Relaxed surfaces of Li4MoO5 (P-1)

Miller indices refer to the conventional cell with roughly a = 5.1 Å, b = 5.1 Å, c = 7.7 Å, alpha = 108.6°, beta = 101.7°, gamma = 101.5°. A slab's termination, or an adsorbate's site, needn't be the most stable one. Unless it was free, the lattice is the bulk crystal's, which may come from another functional.

A (001) slab (32 Li, 8 Mo and 40 O atoms), relaxed in r2SCAN:
80
Lattice="6.425 0 0 0.1042 7.8652 0 0 0 28.4983" pbc="T T F"
Li 6.458 6.194 7.638
O 1.325 2.489 7.779
O 4.649 6.442 7.898
Li 5.919 3.026 8.182
Li 2.871 7.048 8.239
O 4.064 3.641 8.363
O 0.98 7.593 8.368
Li 1.924 4.074 8.896
O 6.442 4.784 8.923
Li 5.068 0.178 8.999
O 3.171 0.806 9.119
Mo 1.393 1.337 9.108
Mo 4.558 5.122 9.196
O 6.013 1.755 9.658
O 2.815 5.7 9.65
Li 4 2.356 10.103
Li 0.882 6.349 10.131
O 1.976 2.813 10.422
O 5.275 6.775 10.515
Li 0.123 3.51 10.812
Li 3.379 7.483 10.844
O 4.693 4.277 10.974
O 1.424 0.348 11.118
Li 5.86 0.824 11.452
Li 2.669 4.679 11.458
O 0.675 5.277 11.823
O 3.838 1.346 11.864
Mo 2.047 1.812 12.295
Mo 5.367 5.885 12.271
O 0.238 2.359 12.511
O 3.517 6.275 12.483
Li 4.692 2.908 12.864
Li 1.587 6.824 12.855
O 2.639 3.398 13.056
O 5.933 7.361 13.143
Li 3.938 0.159 13.501
Li 0.761 4.053 13.461
O 5.278 4.696 13.697
O 2.018 0.766 13.797
Li 3.383 5.147 14.165
Li 0.121 1.38 14.333
O 1.486 5.762 14.701
O 4.651 1.831 14.802
Li 2.743 2.474 15.037
Li 5.991 6.368 14.998
O 0.865 3.129 15.443
O 4.1 7.031 15.355
Li 5.237 3.619 15.634
Li 2.022 7.568 15.643
O 6.412 0.252 16.015
O 3.267 4.168 15.987
Mo 4.562 0.642 16.227
Mo 1.457 4.715 16.203
O 6.092 5.182 16.634
O 2.829 1.25 16.675
Li 0.835 1.848 17.04
Li 4.069 5.703 17.046
O 2.081 6.179 17.38
O 5.236 2.25 17.525
Li 3.381 3.018 17.686
Li 0.229 6.909 17.654
O 4.758 7.617 17.983
O 1.529 3.714 18.076
Li 2.623 0.178 18.367
Li 5.929 4.171 18.395
O 0.689 0.827 18.848
O 3.917 4.773 18.84
Mo 5.371 1.405 19.303
Mo 2.111 5.19 19.39
O 0.333 5.722 19.38
Li 4.861 6.349 19.499
O 3.487 1.743 19.576
Li 1.581 2.453 19.603
O 5.865 2.886 20.136
O 2.629 6.8 20.131
Li 4.011 3.501 20.316
Li 0.738 7.344 20.26
O 5.28 0.086 20.601
O 2.179 4.039 20.719
Li 3.471 0.333 20.861

A (001) slab (16 Li, 4 Mo and 20 O atoms), relaxed in r2SCAN with the first 15 atoms held:
40
Lattice="5.0451 0 0 -1.0204 5.0082 0 0 0 27.9742" pbc="T T F"
Li 4.06 0.023 11.456
O 1.364 3.817 11.85
Mo -0.199 2.841 12.284
O 3.375 1.66 12.495
Li 1.712 0.524 12.836
O 4.036 4.223 13.126
Li 2.323 3.136 13.474
O 0.662 2.051 13.725
Li 4.109 0.906 14.249
O 1.49 4.769 14.773
Li -0.17 3.685 15.024
O 3.162 2.598 15.373
Li 1.461 1.288 15.662
O 4.843 0.152 16.003
Mo 2.351 3.979 16.214
Li 0.296 3.844 7.609
O 3.993 2.615 7.847
Li 2.419 1.596 8.209
O 0.805 0.455 8.274
O 1.357 3.007 8.915
Li 3.05 3.971 8.966
Mo -0.102 1.747 9.195
O 3.416 0.703 9.601
Li 0.697 4.58 10.13
O 4.108 3.291 10.44
O 0.65 1.293 10.937
Li 2.38 2.31 10.87
O 0.79 2.952 16.558
Li 4.12 1.745 17.073
O 2.54 0.458 17.381
Li -0.236 4.537 17.699
O 3.077 3.454 17.951
Li 1.409 2.195 18.424
O 4.771 1.031 18.788
O 0.738 3.857 19.344
Mo 2.223 4.969 19.351
Li 4.033 2.712 19.615
O 2.398 1.341 20.078
Li 0.754 0.27 20.295
O 3.205 4.213 20.61

A (-121) slab (40 Li, 10 Mo and 50 O atoms), relaxed in r2SCAN:
100
Lattice="8.2221 0 0 -2.1065 10.1443 0 0 0 26.9635" pbc="T T F"
O -0.084 8.128 7.157
Mo 0.026 8.12 8.84
O -0.22 2.085 9.126
Li 1.963 1.81 9.229
O 4.355 1.976 9.168
Li 4.162 3.804 9.222
Li -0.134 4.15 9.224
O -0.032 6.241 9.235
O 1.887 8.094 9.227
Li 4.088 0.017 9.332
O 6.197 0.18 9.267
O 6.089 3.933 9.285
O 2.141 4.144 9.335
Li 3.957 8.441 9.349
O -0.06 9.972 9.256
Li 6.12 10.113 9.31
Li 6.354 6.019 9.436
Li 1.808 6.16 9.385
O 6.268 8.07 9.382
Mo 6.198 2.028 9.545
Mo 2.118 4.057 11.147
Li -0.095 10.14 11.248
O 6.201 2.022 11.334
O 2.07 2.167 11.262
Li 2.014 7.976 11.299
O 4.26 8.075 11.255
Li 4.051 2.041 11.445
O 3.96 4.047 11.441
O 0.197 4.06 11.437
Li 6.069 4.193 11.428
O 2.101 5.947 11.358
Li -0.009 6.084 11.357
O 6.111 6.172 11.375
O -0.176 8.079 11.351
O 6.137 9.996 11.4
Li 4.165 10.06 11.4
Li 0.101 1.951 11.483
Mo 6.162 8.09 11.481
O 1.999 10.124 11.494
Li 4.103 6.097 11.684
O 6.161 8.073 13.324
Mo 2.056 10.092 13.299
O 1.95 4.017 13.354
O 6.395 4.021 13.423
Li 6.224 6.019 13.437
Li 0.092 0.075 13.456
O 4.128 1.846 13.491
Li 2.09 1.994 13.482
Li 6.201 1.994 13.482
O 0.053 2.142 13.473
Li 4.088 3.914 13.508
O 0.037 5.91 13.506
Li 2.034 6.128 13.471
Li 0.04 8.005 13.492
Li 4.072 8.114 13.526
O 2.037 8.223 13.458
O 3.901 10.112 13.54
O 4.135 6.06 13.64
O 0.124 10.115 13.61
Mo 0.018 4.041 13.665
Li 6.193 8.036 15.28
Li 0.13 1.948 15.519
Li 4.08 2.037 15.481
O 0.075 4.008 15.469
Mo 4.134 6.042 15.483
Li 4.227 9.94 15.536
O -1.886 10.086 15.523
O 1.877 10.073 15.526
O 6.201 1.967 15.63
O 4.159 4.137 15.563
Li 6.131 4.072 15.564
O 2.25 6.054 15.612
Li 2.083 8.048 15.606
O 4.185 7.961 15.588
O -0.027 8.186 15.606
O 2.11 1.821 15.701
Li 2.169 3.992 15.716
O 6.036 6.057 15.709
Li 0.06 6.157 15.665
Mo -0.044 10.076 15.817
Mo 6.205 1.96 17.418
Li 3.942 8.114 17.527
Li 0.092 3.971 17.632
Li 6.339 5.691 17.614
O 4.028 6.063 17.582
Li 0.266 7.973 17.578
O -0.067 9.989 17.629
O 6.313 0.055 17.678
Li 0.019 0.184 17.742
Li 2.217 2.179 17.734
O 6.206 3.809 17.697
Li 4.176 4.02 17.654
O 2.134 4.16 17.707
O 0.187 6.039 17.736
O 2.106 7.892 17.729
Li 2.208 9.983 17.739
O 4.401 1.904 17.837
O -0.175 2.012 17.796
Mo 2.048 6.013 18.123
O 2.158 6.004 19.806

A (-111) slab (32 Li, 8 Mo and 40 O atoms), relaxed in r2SCAN:
80
Lattice="6.425 0 0 0.0104 8.2221 0 0 0 27.3765" pbc="T T F"
O 2.632 2.022 7.403
Li 2.832 4.24 7.389
O 2.922 6.182 7.351
Li 2.833 8.127 7.417
O 4.609 4.324 8.028
O 4.627 8.036 8.016
Li 4.672 2.028 8.144
Mo 4.495 6.181 8.339
O 6.335 6.17 8.666
O 0.12 2.067 8.759
Li 6.379 8.221 8.821
Li 6.362 4.131 8.868
Mo 1.958 2.097 9.047
Li 1.759 6.187 9.245
O 1.898 3.956 9.294
O 1.876 0.16 9.367
O 3.676 2.071 9.917
O 3.864 6.19 10.012
Li 3.862 0.112 10.121
Li 3.769 4.035 10.053
Li 5.712 2.02 10.647
Li 5.831 6.275 10.739
O 5.862 0.042 10.79
O 5.718 4.11 10.828
O 1.279 1.935 11.244
O 1.274 6.404 11.286
Li 1.371 4.115 11.359
Mo 1.188 0.033 11.535
O 3.03 0.041 11.965
Li 3.167 2.099 11.962
Li 3.15 6.208 11.992
O 3.296 4.155 12.064
Mo 5.136 4.204 12.543
Li 4.95 0.05 12.653
O 5.034 2.239 12.8
O 5.063 6.045 12.752
O 0.62 0.074 13.246
O 0.455 4.155 13.27
Li 0.53 6.161 13.387
Li 0.613 2.175 13.462
Li 2.443 4.108 13.914
Li 2.527 0.122 13.99
O 2.602 2.128 14.106
O 2.436 6.209 14.13
O 4.418 0.238 14.625
O 4.447 4.044 14.576
Li 4.531 6.233 14.724
Mo 4.346 2.079 14.833
O 6.185 2.128 15.313
Li 6.331 0.075 15.385
Li 6.315 4.184 15.414
O 0.026 6.242 15.411
Mo 1.868 6.249 15.841
Li 1.685 2.168 16.017
O 1.777 4.348 16.133
O 1.793 8.101 16.091
O 3.763 2.173 16.548
Li 3.65 0.008 16.638
O 3.619 6.241 16.587
Li 3.769 4.262 16.73
Li 5.712 2.248 17.324
Li 5.619 6.171 17.255
O 5.617 0.092 17.365
O 5.805 4.212 17.46
O 1.18 6.123 18.009
Li 1.297 0.096 18.132
O 1.158 2.327 18.082
Mo 1.098 4.186 18.329
Li 3.119 2.152 18.508
O 2.936 4.216 18.617
Li 3.113 6.284 18.555
O 3.146 0.113 18.711
Mo 4.986 0.101 19.038
Li 4.809 4.255 19.233
O 4.872 1.959 19.348
O 4.865 6.469 19.361
O 0.134 0.101 20.026
Li 0.224 2.042 19.987
O 0.424 4.261 19.973
Li 0.233 6.378 19.959

A (1-10) slab (48 Li, 12 Mo and 60 O atoms), relaxed in r2SCAN:
120
Lattice="7.6519 0 0 -2.3621 11.7106 0 0 0 26.5454" pbc="T T F"
O 3.813 2.394 7.318
O -1.157 8.214 7.294
Li 5.246 11.559 7.675
Li 5.474 6.435 8.044
Li 2.857 0.673 8.103
O 1.641 4.145 8.218
Li 0.376 7.389 8.227
O 4.327 10.01 8.161
Li 5.295 1.644 8.402
O 4.271 4.969 8.445
O -0.804 10.846 8.354
Mo 3.31 3.427 8.653
Mo -1.662 9.179 8.669
O -0.527 5.843 8.83
Li 3.201 8.396 8.845
O 2.114 11.682 8.844
Li 0.577 2.596 8.912
O 6.952 0.923 9.072
O 1.934 6.822 9.191
O 4.899 7.789 9.441
O 2.24 1.925 9.469
Li 5.848 4.418 9.611
Li 0.817 10.322 9.59
Mo 0.948 5.328 9.837
O 4.706 2.823 9.874
O -0.288 8.709 9.857
Mo 3.559 11.144 9.883
Li 3.681 6.135 10.017
Li 1.057 0.347 10.085
O -0.044 3.729 10.311
O 2.616 9.567 10.288
Li 3.713 1.284 10.562
O 2.54 4.535 10.594
Li -1.243 7.078 10.564
O 5.175 10.391 10.58
Li 6.463 2.16 10.865
Li 1.505 7.928 10.905
O 5.301 5.446 11.221
O 0.293 11.298 11.233
Li 1.586 2.865 11.279
Li 4.244 8.716 11.331
O 5.497 0.32 11.393
O 0.477 6.161 11.397
Li 4.14 3.665 11.65
Li -0.836 9.525 11.706
O 0.577 1.272 12.06
Li -0.568 4.556 12.082
O 3.227 7.127 12.061
Li 2.042 10.413 12.145
O 5.797 7.871 12.338
O 3.149 2.015 12.356
Li 2.058 5.443 12.545
Li 4.714 11.308 12.578
O 6.074 2.915 12.717
O 1.079 8.76 12.713
Mo 2.228 0.415 12.799
Mo 4.869 6.267 12.776
O 3.572 9.626 13.15
O 0.93 3.771 13.152
Li 4.863 1.38 13.273
Li -0.144 7.235 13.273
O 3.792 4.844 13.396
O -1.217 10.699 13.393
Mo -0.154 2.345 13.746
O 6.285 5.71 13.832
Mo 2.496 8.203 13.769
O 1.29 11.555 13.828
Li 2.65 3.162 13.967
Li 5.306 9.027 14
O 6.577 0.745 14.189
O 1.567 6.599 14.207
Li 5.323 4.057 14.4
O 1.497 1.488 14.486
O 4.137 7.343 14.485
Li 0.281 9.915 14.463
Li 0.548 4.945 14.839
Li 3.225 10.805 14.895
O -0.765 8.309 15.148
O 4.23 2.439 15.152
Li 3.121 5.754 15.215
O -0.58 3.172 15.313
O 2.064 9.024 15.325
Li -1.873 11.605 15.266
Li 5.859 6.543 15.641
Li 3.263 0.599 15.681
Li 6.013 1.475 15.983
O 2.189 4.079 15.966
Li 0.956 7.393 15.981
O 4.825 9.935 15.952
O -0.243 10.741 16.234
O 4.749 4.903 16.257
Li 1.017 2.412 16.46
Li 3.683 8.335 16.528
Mo 3.805 3.326 16.663
O 0 5.761 16.688
Mo -1.236 9.142 16.708
O 2.658 11.647 16.671
Li 1.517 10.052 16.934
Li 6.547 4.149 16.955
O -0.165 0.834 17.076
O 2.465 6.681 17.104
O 5.43 7.649 17.354
O 2.775 1.836 17.473
Li 1.498 0.163 17.633
O 5.25 2.788 17.701
Li 4.163 6.074 17.7
O 0.24 8.627 17.715
Mo 1.375 5.291 17.876
Mo 4.054 11.043 17.892
Li 4.431 1.115 18.144
O 3.093 9.501 18.1
O 0.517 3.624 18.191
Li -0.664 7.081 18.319
O -1.929 10.325 18.328
Li 6.869 2.086 18.442
O 3.037 4.461 18.384
Li 1.89 8.035 18.502
Li 2.118 2.911 18.871
O 5.913 0.366 19.227
O 0.87 6.257 19.252
